Relaxed surfaces of NiN7Ti6 (I4/mmm)

Miller indices refer to the conventional cell with roughly a = 3.0 Å, c = 29.6 Å. A slab's termination, or an adsorbate's site, needn't be the most stable one. Unless it was free, the lattice is the bulk crystal's, which may come from another functional.

A (001) slab (14 N, 2 Ni and 12 Ti atoms), relaxed in r2SCAN with the first 12 atoms held:
28
Lattice="2.9825 0 0 0 5.9634 0 0 0 27.4035" pbc="T T F"
Ti 1.491 1.492 11.457
Ti 1.491 4.473 11.457
N 0 0.001 11.555
N 0 2.982 11.555
N 1.491 1.492 13.642
N 1.491 4.473 13.642
Ti 0 0.001 13.684
Ti 0 2.982 13.684
N 0 0.001 15.795
Ti 1.491 1.492 15.771
N 0 2.983 15.795
Ti 1.491 4.473 15.771
N 0 -0.001 7.276
N 0 2.981 7.276
Ti 1.491 1.49 7.519
Ti 1.491 4.472 7.519
Ni 0 0 9.381
N 1.491 1.491 9.409
Ni 0 2.982 9.381
N 1.491 4.473 9.409
Ti 0 0.001 17.904
N 1.491 1.492 17.912
Ti 0 2.983 17.904
N 1.491 4.473 17.912
Ti 1.491 1.492 19.915
Ti 1.491 4.474 19.915
N 0 0.001 20.08
N 0 2.983 20.08

A (110) slab (70 N, 10 Ni and 60 Ti atoms), relaxed in r2SCAN:
140
Lattice="8.4346 0 0 -2.1084 14.791 0 0 0 23.1347" pbc="T T F"
N 2.112 0.001 7.268
N 6.329 0.001 7.268
N 2.109 4.191 7.322
N 6.327 4.191 7.322
N 0 6.327 7.282
N 4.218 6.327 7.282
N 2.109 8.466 7.282
N 6.326 8.466 7.282
N 0.001 10.602 7.321
N 4.218 10.602 7.321
Ni 0.009 0.002 7.378
Ni 4.226 0.002 7.378
N 0.001 2.14 7.356
N 4.218 2.14 7.356
N 2.109 12.653 7.356
N 6.327 12.653 7.356
Ti 2.11 1.992 7.472
Ti 6.327 1.992 7.472
Ti 0.001 4.22 7.472
Ti 4.218 4.22 7.472
Ti 2.109 6.349 7.454
Ti 6.326 6.349 7.454
Ti 0 8.445 7.454
Ti 4.218 8.445 7.454
Ti 2.11 10.573 7.471
Ti 6.327 10.573 7.471
Ti 0.002 12.799 7.471
Ti 4.219 12.799 7.471
Ni 2.11 0.001 9.443
Ni 6.327 0.001 9.443
N 2.108 2.085 9.438
N 6.326 2.085 9.438
N 0 12.707 9.438
N 4.217 12.707 9.438
N 4.215 0.001 9.468
N 8.433 0.001 9.468
Ti -0.001 1.997 9.47
Ti 4.217 1.997 9.47
N 0 4.194 9.456
Ti 2.109 4.246 9.474
N 4.217 4.194 9.456
Ti 6.326 4.246 9.474
Ti 0 6.328 9.451
N 2.108 6.347 9.454
Ti 4.217 6.328 9.451
N 6.326 6.347 9.454
N 0 8.445 9.454
N 4.217 8.445 9.454
Ti 2.108 8.465 9.451
Ti 6.326 8.465 9.451
Ti 0 10.547 9.474
Ti 4.217 10.547 9.474
N 2.109 10.598 9.456
N 6.326 10.598 9.456
Ti 2.108 12.795 9.469
Ti 6.325 12.795 9.469
N 2.108 0 11.567
Ni 4.216 0 11.567
N 6.325 0 11.567
Ni 8.434 0 11.567
Ti 2.108 2.013 11.568
Ti 6.325 2.013 11.568
N -0.001 2.103 11.568
N 4.216 2.103 11.568
Ti -0.001 4.232 11.567
N 2.107 4.182 11.567
Ti 4.216 4.232 11.567
N 6.325 4.182 11.567
N -0.001 6.342 11.567
Ti 2.108 6.318 11.567
N 4.216 6.342 11.567
Ti 6.325 6.318 11.567
N 2.108 8.449 11.567
N 6.325 8.449 11.567
Ti -0.001 8.473 11.567
Ti 4.216 8.473 11.567
N -0.001 10.609 11.567
Ti 2.108 10.559 11.567
N 4.217 10.609 11.567
Ti 6.325 10.559 11.567
N 2.108 12.688 11.567
N 6.325 12.688 11.567
Ti -0.001 12.778 11.567
Ti 4.216 12.778 11.567
N 0 -0.001 13.667
Ni 2.105 -0.001 13.692
N 4.217 -0.001 13.667
Ni 6.323 -0.001 13.692
Ti -0.001 1.996 13.665
Ti 4.216 1.996 13.665
N 2.107 2.084 13.697
N 6.324 2.084 13.697
N -0.002 4.193 13.679
Ti 2.107 4.244 13.661
N 4.215 4.193 13.679
Ti 6.324 4.244 13.661
Ti -0.002 6.326 13.684
N 2.107 6.346 13.68
Ti 4.216 6.326 13.684
N 6.324 6.346 13.68
N -0.002 8.444 13.68
N 4.216 8.444 13.68
Ti 2.107 8.463 13.684
Ti 6.324 8.463 13.684
Ti -0.002 10.546 13.661
Ti 4.215 10.546 13.661
N 2.107 10.597 13.679
N 6.324 10.597 13.679
N -0.002 12.706 13.696
N 4.216 12.706 13.696
Ti 2.107 12.794 13.664
Ti 6.325 12.794 13.664
Ti 2.105 1.992 15.664
Ti 6.322 1.992 15.664
Ti -0.003 4.218 15.663
Ti 4.215 4.218 15.663
Ti 2.106 6.346 15.681
Ti 6.324 6.346 15.681
Ti -0.002 8.442 15.681
Ti 4.215 8.442 15.681
Ti 2.106 10.571 15.663
Ti 6.323 10.571 15.663
Ti -0.003 12.799 15.663
Ti 4.214 12.799 15.663
N -0.003 2.138 15.779
N 4.215 2.138 15.779
N 2.106 4.189 15.813
N 6.324 4.189 15.813
N -0.003 10.6 15.813
N 4.215 10.6 15.813
N 2.106 12.651 15.779
N 6.323 12.651 15.779
Ni 2.098 14.79 15.757
Ni 6.315 14.79 15.757
N 2.103 -0.001 15.867
N 6.321 -0.001 15.867
N -0.002 6.325 15.853
N 4.215 6.325 15.853
N 2.106 8.464 15.853
N 6.324 8.464 15.853

A (112) slab (70 N, 10 Ni and 60 Ti atoms), relaxed in r2SCAN with the first 52 atoms held:
140
Lattice="8.4346 0 0 0.0008 14.9405 0 0 0 24.8549" pbc="T T F"
N 0 8.066 10.63
Ti 2.108 8.09 10.633
N 4.217 8.066 10.63
Ti 6.326 8.09 10.633
N 2.108 10.198 10.934
Ti 4.217 10.156 10.928
N 6.326 10.198 10.934
Ti 8.434 10.156 10.928
N 4.217 12.264 11.228
N 8.434 12.264 11.228
Ti 2.108 12.361 11.242
Ti 6.326 12.361 11.242
N 2.108 14.345 11.525
Ni 4.217 14.345 11.525
N 6.326 14.345 11.525
Ni 8.434 14.345 11.525
Ti 2.108 1.389 11.808
Ti 6.325 1.389 11.808
N 4.216 1.486 11.822
N 8.434 1.486 11.822
N 2.108 3.553 12.116
Ti 4.216 3.594 12.122
N 6.325 3.553 12.116
Ti 8.434 3.594 12.122
Ti 2.108 5.66 12.417
N 4.216 5.684 12.42
Ti 6.325 5.66 12.417
N 8.434 5.684 12.42
N 2.108 7.769 12.718
Ti 4.216 7.792 12.721
N 6.325 7.769 12.718
Ti 8.434 7.792 12.721
Ti 2.108 9.858 13.015
N 4.216 9.9 13.021
Ti 6.325 9.858 13.015
N 8.434 9.9 13.021
N 2.108 11.967 13.316
N 6.325 11.967 13.316
Ti 4.216 12.063 13.33
Ti 8.434 12.063 13.33
Ni 2.108 14.048 13.613
N 4.216 14.048 13.613
Ni 6.325 14.048 13.613
N 8.434 14.048 13.613
Ti 4.216 1.092 13.896
Ti 8.433 1.092 13.896
N 2.107 1.189 13.909
N 6.324 1.189 13.909
Ti 2.107 3.297 14.21
N 4.216 3.255 14.204
Ti 6.324 3.297 14.21
N 8.433 3.255 14.204
N 2.128 0.373 6.965
N 6.346 0.373 6.965
Ni 0.363 0.209 7.511
Ni 4.581 0.209 7.511
Ti 2.124 2.076 7.778
Ti 6.341 2.076 7.778
N 0.014 2.209 7.764
N 4.231 2.209 7.764
N 2.119 4.229 7.94
N 6.337 4.229 7.94
Ti 0.019 4.187 8.108
Ti 4.237 4.187 8.108
N 0.007 6.291 8.192
N 4.224 6.291 8.192
Ni 2.454 14.033 8.194
Ni 6.671 14.033 8.194
Ti 2.118 6.283 8.36
Ti 6.335 6.283 8.36
N 2.117 8.377 8.476
N 6.334 8.377 8.476
Ti 0.005 8.344 8.647
Ti 4.222 8.344 8.647
N 0.012 10.456 8.804
N 4.23 10.456 8.804
Ti 2.118 10.416 8.949
Ti 6.335 10.416 8.949
N 2.11 12.423 9.14
N 6.328 12.423 9.14
Ti 0.044 12.554 9.23
Ti 4.262 12.554 9.23
N 4.012 14.555 9.263
N 8.229 14.555 9.263
Ti 4.19 1.518 9.714
Ti 8.407 1.518 9.714
N 2.101 1.854 9.751
N 6.319 1.854 9.751
N 0.003 3.887 10.056
Ti 2.113 3.909 10.085
N 4.22 3.887 10.056
Ti 6.33 3.909 10.085
Ti 0.001 6.015 10.34
N 2.111 5.995 10.337
Ti 4.219 6.015 10.34
N 6.328 5.995 10.337
N 2.107 5.363 14.502
Ti 4.216 5.352 14.505
N 6.324 5.363 14.502
Ti 8.433 5.352 14.505
Ti 2.107 7.413 14.782
Ti 6.324 7.413 14.782
N 4.216 7.452 14.789
N 8.433 7.452 14.789
N 2.107 9.543 15.083
Ti 4.216 9.542 15.063
N 6.325 9.543 15.083
Ti 8.433 9.542 15.063
N 4.215 11.701 15.472
N 8.433 11.701 15.472
Ti 2.106 11.975 15.532
Ti 6.323 11.975 15.532
Ni 4.213 13.848 15.714
Ni 8.431 13.848 15.714
N 2.104 13.841 15.759
N 6.322 13.841 15.759
Ti 2.107 0.878 15.865
Ti 6.324 0.878 15.865
N 4.215 0.964 16.023
N 8.432 0.964 16.023
Ti 4.215 2.99 16.175
Ti 8.432 2.99 16.175
N 2.107 2.961 16.335
N 6.324 2.961 16.335
Ti 2.107 5.086 16.487
Ti 6.324 5.086 16.487
N 4.216 5.043 16.654
N 8.433 5.043 16.654
Ti 4.216 7.168 16.768
Ti 8.433 7.168 16.768
N 2.107 7.116 16.929
N 6.325 7.116 16.929
Ti 2.108 9.215 17.027
Ti 6.325 9.215 17.027
N 4.216 9.195 17.227
N 8.433 9.195 17.227
Ti 4.216 11.125 17.342
Ti 8.434 11.125 17.342
N 2.108 11.215 17.473
N 6.326 11.215 17.473
